Relaxed structures from a DFT study of interstitial H next to interstitial H in HfO2 (Pca21)

They can include metastable forms, forms that only their symmetry keeps from distorting, and reference structures, such as a clean host or a free molecule. Many lattices were held, and may come from another functional. Learned potentials proposed many of the starting structures, and made any amorphous part.

A supercell with the defect (2 H, 32 Hf and 64 O atoms), relaxed in HSE06:
98
Lattice="10.4922 0 0 0 5.0301 10.1176 5.2461 -10.0602 0" pbc="T T T"
Hf 5.414 -8.89 0.02
Hf 10.661 -8.889 0.019
Hf 8.04 -6.206 0.011
Hf 5.418 -3.855 0.008
Hf 2.8 -1.177 0.007
Hf 8.046 -1.175 0.022
O 6.66 -5.21 1.27
O 11.903 -5.226 1.262
O 4.033 -4.847 1.262
O 9.285 -4.847 1.266
O 1.428 -0.182 1.276
O 6.665 -0.184 1.28
O 4.043 0.184 1.276
O 9.303 0.167 1.287
O 11.189 -2.855 1.727
O 5.955 -7.872 1.808
O 11.2 -7.886 1.817
O 8.586 -7.194 1.814
O 13.821 -7.212 1.798
O 5.95 -2.857 1.819
O 3.347 -2.18 1.783
O 8.577 -2.173 1.822
Hf 5.063 -6.195 2.534
Hf 10.328 -6.201 2.539
Hf 7.694 -3.852 2.531
Hf 12.924 -3.842 2.505
Hf 5.066 -1.182 2.547
Hf 2.44 1.192 2.534
Hf 7.704 1.17 2.54
Hf 10.348 -1.205 2.562
O 6.452 -5.219 3.797
O 11.7 -5.161 3.812
O 3.812 -4.832 3.802
O 9.07 -4.842 3.798
O 6.439 -0.181 3.807
O 1.182 -0.114 3.794
O 3.817 0.19 3.797
O 9.061 0.18 3.807
O 12.25 -2.651 4.111
O 7.163 -7.873 4.345
O 12.408 -7.878 4.339
O 9.799 -7.192 4.342
O 15.02 -7.202 4.32
O 7.143 -2.853 4.335
O 9.733 -2.188 4.338
O 4.496 -2.188 4.365
Hf 8.042 -6.207 5.072
Hf 13.292 -6.225 5.091
Hf 5.451 -3.867 5.072
Hf 10.611 -3.861 5.061
Hf 8.026 -1.167 5.07
Hf 2.782 -1.119 5.057
Hf 5.418 1.185 5.076
Hf 10.644 1.188 5.067
H 12.942 -3.502 5.337
H 13.512 -3.88 5.631
O 6.702 -5.207 6.333
O 9.286 -4.838 6.33
O 6.654 -0.188 6.332
O 11.897 -0.18 6.318
O 4.031 0.202 6.318
O 9.283 0.171 6.327
O 11.869 -5.295 6.366
O 14.637 -4.946 6.366
O 11.21 -2.86 6.824
O 5.953 -2.859 6.872
O 8.579 -2.178 6.868
O 3.316 -2.106 6.946
O 5.945 2.146 6.887
O 0.719 2.164 6.86
O 8.587 2.82 6.864
O 3.339 2.857 6.866
Hf 10.328 -6.21 7.599
Hf 15.602 -6.242 7.635
Hf 7.702 -3.852 7.608
Hf 12.935 -3.86 7.606
Hf 5.07 -1.174 7.599
Hf 10.322 -1.183 7.589
Hf 2.461 1.17 7.59
Hf 7.692 1.165 7.606
O 11.713 -0.194 8.843
O 6.46 -5.213 8.868
O 11.702 -5.206 8.871
O 9.081 -4.849 8.859
O 14.321 -4.843 8.871
O 6.46 -0.19 8.866
O 3.842 0.195 8.857
O 9.082 0.171 8.851
O 7.166 -2.862 9.411
O 12.399 -2.856 9.388
O 4.549 -2.169 9.414
O 9.786 -2.18 9.389
O 1.911 2.179 9.37
O 7.164 2.172 9.407
O 9.77 2.841 9.4
O 4.545 2.858 9.405
Hf 13.296 -1.18 10.112
Hf 10.661 1.156 10.103

A supercell with the defect (2 H, 32 Hf and 64 O atoms), relaxed in PBEsol:
98
Lattice="10.4922 0 0 0 5.0301 10.1176 5.2461 -10.0602 0" pbc="T T T"
Hf 5.414 -8.895 0.01
Hf 10.665 -8.893 0.006
Hf 8.042 -6.202 0.002
Hf 2.802 -1.173 0
Hf 8.047 -1.17 0.012
O 6.645 -5.224 1.271
O 11.888 -5.241 1.26
O 4.019 -4.834 1.264
O 9.271 -4.834 1.267
O 1.411 -0.196 1.278
O 6.649 -0.198 1.279
O 4.028 0.198 1.277
O 9.289 0.179 1.289
O 11.18 -2.87 1.734
O 5.946 -7.884 1.818
O 11.192 -7.9 1.825
O 8.578 -7.179 1.826
O 13.813 -7.199 1.807
O 5.941 -2.87 1.828
O 3.338 -2.166 1.794
O 8.569 -2.16 1.833
Hf 5.062 -6.19 2.524
Hf 10.327 -6.197 2.53
Hf 7.693 -3.857 2.521
Hf 12.922 -3.848 2.491
Hf 5.066 -1.176 2.536
Hf 2.439 1.188 2.523
Hf 7.703 1.165 2.529
Hf 10.348 -1.203 2.553
O 6.466 -5.231 3.799
O 11.718 -5.172 3.811
O 3.825 -4.813 3.807
O 9.084 -4.829 3.799
O 6.454 -0.193 3.806
O 1.198 -0.126 3.794
O 3.834 0.207 3.797
O 9.076 0.193 3.808
O 12.253 -2.657 4.114
O 12.418 -7.889 4.347
O 15.029 -7.187 4.328
O 7.153 -2.866 4.344
O 9.745 -2.174 4.349
O 7.172 -7.886 4.355
O 9.809 -7.176 4.354
O 4.503 -2.175 4.374
Hf 2.786 -1.109 5.046
Hf 8.042 -6.202 5.063
Hf 13.293 -6.217 5.081
Hf 5.45 -3.87 5.064
Hf 10.615 -3.867 5.054
Hf 8.027 -1.162 5.06
Hf 5.421 1.182 5.065
Hf 10.645 1.185 5.056
H 12.918 -3.485 5.333
H 13.511 -3.884 5.631
O 6.685 -5.223 6.337
O 9.271 -4.827 6.332
O 6.64 -0.2 6.331
O 11.881 -0.195 6.318
O 4.019 0.215 6.318
O 9.268 0.185 6.328
O 11.854 -5.305 6.361
O 14.628 -4.935 6.374
O 11.2 -2.874 6.836
O 5.947 -2.87 6.881
O 8.57 -2.165 6.878
O 3.307 -2.095 6.948
O 0.709 2.147 6.868
O 5.937 2.134 6.897
O 8.579 2.836 6.876
O 3.328 2.868 6.877
Hf 10.322 -6.208 7.592
Hf 15.605 -6.243 7.631
Hf 7.701 -3.857 7.599
Hf 12.939 -3.869 7.589
Hf 5.069 -1.169 7.589
Hf 10.321 -1.18 7.579
Hf 2.459 1.163 7.581
Hf 7.692 1.161 7.595
O 11.727 -0.208 8.842
O 6.475 -5.224 8.871
O 11.718 -5.222 8.869
O 9.096 -4.837 8.861
O 14.337 -4.832 8.873
O 6.473 -0.204 8.866
O 3.856 0.207 8.858
O 9.095 0.183 8.852
O 7.175 -2.876 9.423
O 12.408 -2.87 9.395
O 4.558 -2.157 9.42
O 9.795 -2.168 9.399
O 1.919 2.166 9.38
O 7.174 2.158 9.418
O 4.553 2.87 9.416
O 9.779 2.853 9.413
Hf 13.297 -1.178 10.101
Hf 10.663 1.149 10.092
Hf 5.421 1.169 10.116

A supercell with the defect (2 H, 32 Hf and 64 O atoms), relaxed in RPBE:
98
Lattice="10.4922 0 0 0 5.0301 10.1176 5.2461 -10.0602 0" pbc="T T T"
Hf 5.416 -8.898 0.005
Hf 10.664 -8.897 -0.001
Hf 8.048 -1.171 0.006
O 11.874 -5.257 1.248
O 6.631 -5.239 1.26
O 4.005 -4.821 1.253
O 9.257 -4.82 1.254
O 1.398 -0.212 1.269
O 6.633 -0.215 1.268
O 4.012 0.213 1.267
O 9.275 0.192 1.281
O 11.162 -2.888 1.742
O 5.93 -7.899 1.837
O 11.174 -7.919 1.848
O 8.561 -7.16 1.847
O 13.796 -7.182 1.829
O 5.925 -2.889 1.848
O 3.325 -2.152 1.806
O 8.553 -2.143 1.855
Hf 5.061 -6.187 2.516
Hf 10.328 -6.195 2.522
Hf 7.694 -3.86 2.512
Hf 12.92 -3.851 2.48
Hf 5.065 -1.175 2.527
Hf 10.35 -1.204 2.548
Hf 2.439 1.187 2.515
Hf 7.703 1.161 2.52
O 6.481 -5.245 3.788
O 11.736 -5.188 3.8
O 3.838 -4.795 3.799
O 9.101 -4.814 3.787
O 6.465 -0.208 3.795
O 1.209 -0.131 3.783
O 3.847 0.218 3.787
O 9.089 0.206 3.797
O 12.245 -2.655 4.104
O 15.047 -7.168 4.348
O 9.826 -7.159 4.374
O 7.167 -2.882 4.363
O 4.514 -2.162 4.394
O 9.755 -2.157 4.373
O 1.944 2.159 4.378
O 7.188 2.151 4.367
Hf 10.623 -3.867 5.045
Hf 2.782 -1.11 5.036
Hf 10.644 1.184 5.049
Hf 8.044 -6.198 5.054
Hf 13.293 -6.218 5.072
Hf 5.45 -3.874 5.055
Hf 8.025 -1.16 5.052
Hf 5.419 1.178 5.056
H 12.924 -3.478 5.351
H 13.512 -3.855 5.621
O 11.849 -5.307 6.343
O 6.671 -5.239 6.328
O 9.258 -4.812 6.321
O 6.623 -0.213 6.32
O 11.865 -0.211 6.305
O 4.004 0.227 6.307
O 9.252 0.2 6.317
O 14.615 -4.924 6.368
O 5.929 -2.888 6.9
O 11.188 -2.89 6.856
O 8.551 -2.147 6.901
O 0.692 2.127 6.89
O 5.922 2.12 6.915
O 3.312 2.886 6.898
O 8.562 2.853 6.897
O 3.288 -2.081 6.973
Hf 10.323 -6.205 7.584
Hf 15.604 -6.24 7.622
Hf 7.7 -3.86 7.592
Hf 12.946 -3.872 7.59
Hf 5.07 -1.168 7.581
Hf 10.32 -1.178 7.569
Hf 2.46 1.16 7.571
Hf 7.692 1.158 7.586
O 9.112 -4.822 8.85
O 11.743 -0.225 8.83
O 3.872 0.221 8.846
O 9.109 0.195 8.839
O 6.489 -5.239 8.861
O 11.734 -5.238 8.856
O 14.354 -4.82 8.866
O 6.488 -0.22 8.855
O 7.193 -2.895 9.445
O 12.427 -2.892 9.423
O 9.813 -2.151 9.42
O 4.575 -2.142 9.44
O 1.938 2.147 9.399
O 7.191 2.138 9.439
O 4.572 2.888 9.434
O 9.795 2.869 9.43
Hf 8.043 -1.171 10.111
Hf 13.298 -1.176 10.092
Hf 10.663 1.146 10.08
Hf 5.421 1.167 10.108
Hf 2.802 3.859 10.108

A supercell with the defect (2 H, 32 Hf and 64 O atoms), relaxed in r2SCAN:
98
Lattice="10.4922 0 0 0 5.0301 10.1176 5.2461 -10.0602 0" pbc="T T T"
Hf 5.415 -8.893 0.014
Hf 10.663 -8.892 0.012
Hf 8.041 -6.203 0.004
Hf 5.42 -3.859 0.001
Hf 2.8 -1.174 0.001
Hf 8.046 -1.172 0.016
O 6.647 -5.221 1.268
O 11.891 -5.239 1.257
O 4.02 -4.837 1.259
O 9.272 -4.836 1.262
O 1.416 -0.194 1.275
O 6.652 -0.197 1.277
O 4.029 0.195 1.274
O 9.292 0.176 1.286
O 11.18 -2.867 1.732
O 5.948 -7.881 1.819
O 11.193 -7.897 1.828
O 8.578 -7.183 1.826
O 13.814 -7.202 1.808
O 5.943 -2.868 1.829
O 3.339 -2.171 1.792
O 8.57 -2.164 1.834
Hf 5.062 -6.191 2.526
Hf 10.327 -6.198 2.532
Hf 7.694 -3.857 2.524
Hf 12.923 -3.847 2.493
Hf 5.065 -1.178 2.539
Hf 2.44 1.189 2.527
Hf 7.704 1.165 2.532
Hf 10.349 -1.204 2.556
O 6.464 -5.229 3.795
O 11.715 -5.17 3.809
O 3.825 -4.818 3.8
O 9.084 -4.831 3.794
O 6.449 -0.191 3.803
O 1.193 -0.12 3.791
O 3.829 0.201 3.794
O 9.072 0.19 3.804
O 12.249 -2.651 4.108
O 12.416 -7.887 4.35
O 15.028 -7.191 4.33
O 7.15 -2.863 4.345
O 7.171 -7.881 4.356
O 9.807 -7.181 4.354
O 4.501 -2.18 4.376
O 9.741 -2.177 4.351
Hf 2.781 -1.114 5.048
Hf 8.043 -6.202 5.065
Hf 13.293 -6.22 5.083
Hf 5.45 -3.871 5.066
Hf 10.616 -3.863 5.055
Hf 8.025 -1.163 5.062
Hf 5.419 1.182 5.069
Hf 10.644 1.186 5.06
H 12.939 -3.493 5.332
H 13.506 -3.872 5.627
O 6.69 -5.22 6.333
O 9.275 -4.828 6.327
O 6.641 -0.198 6.328
O 11.883 -0.193 6.314
O 4.02 0.212 6.314
O 9.269 0.183 6.325
O 11.861 -5.3 6.359
O 14.629 -4.939 6.367
O 11.204 -2.87 6.836
O 5.946 -2.868 6.882
O 8.571 -2.168 6.879
O 5.938 2.138 6.897
O 0.711 2.152 6.87
O 8.579 2.831 6.876
O 3.33 2.866 6.878
O 3.307 -2.098 6.956
Hf 10.325 -6.208 7.594
Hf 15.602 -6.241 7.63
Hf 7.702 -3.856 7.602
Hf 12.939 -3.866 7.601
Hf 5.07 -1.171 7.592
Hf 10.321 -1.18 7.581
Hf 2.461 1.165 7.582
Hf 7.693 1.161 7.598
O 11.725 -0.206 8.839
O 9.094 0.181 8.848
O 6.472 -5.223 8.867
O 11.715 -5.219 8.867
O 9.094 -4.839 8.856
O 14.335 -4.834 8.871
O 6.471 -0.202 8.863
O 3.855 0.205 8.854
O 7.174 -2.873 9.423
O 12.408 -2.868 9.4
O 4.557 -2.16 9.424
O 9.795 -2.171 9.401
O 1.919 2.169 9.38
O 7.172 2.161 9.418
O 9.778 2.85 9.412
O 4.553 2.868 9.416
Hf 13.296 -1.177 10.103
Hf 10.662 1.151 10.094
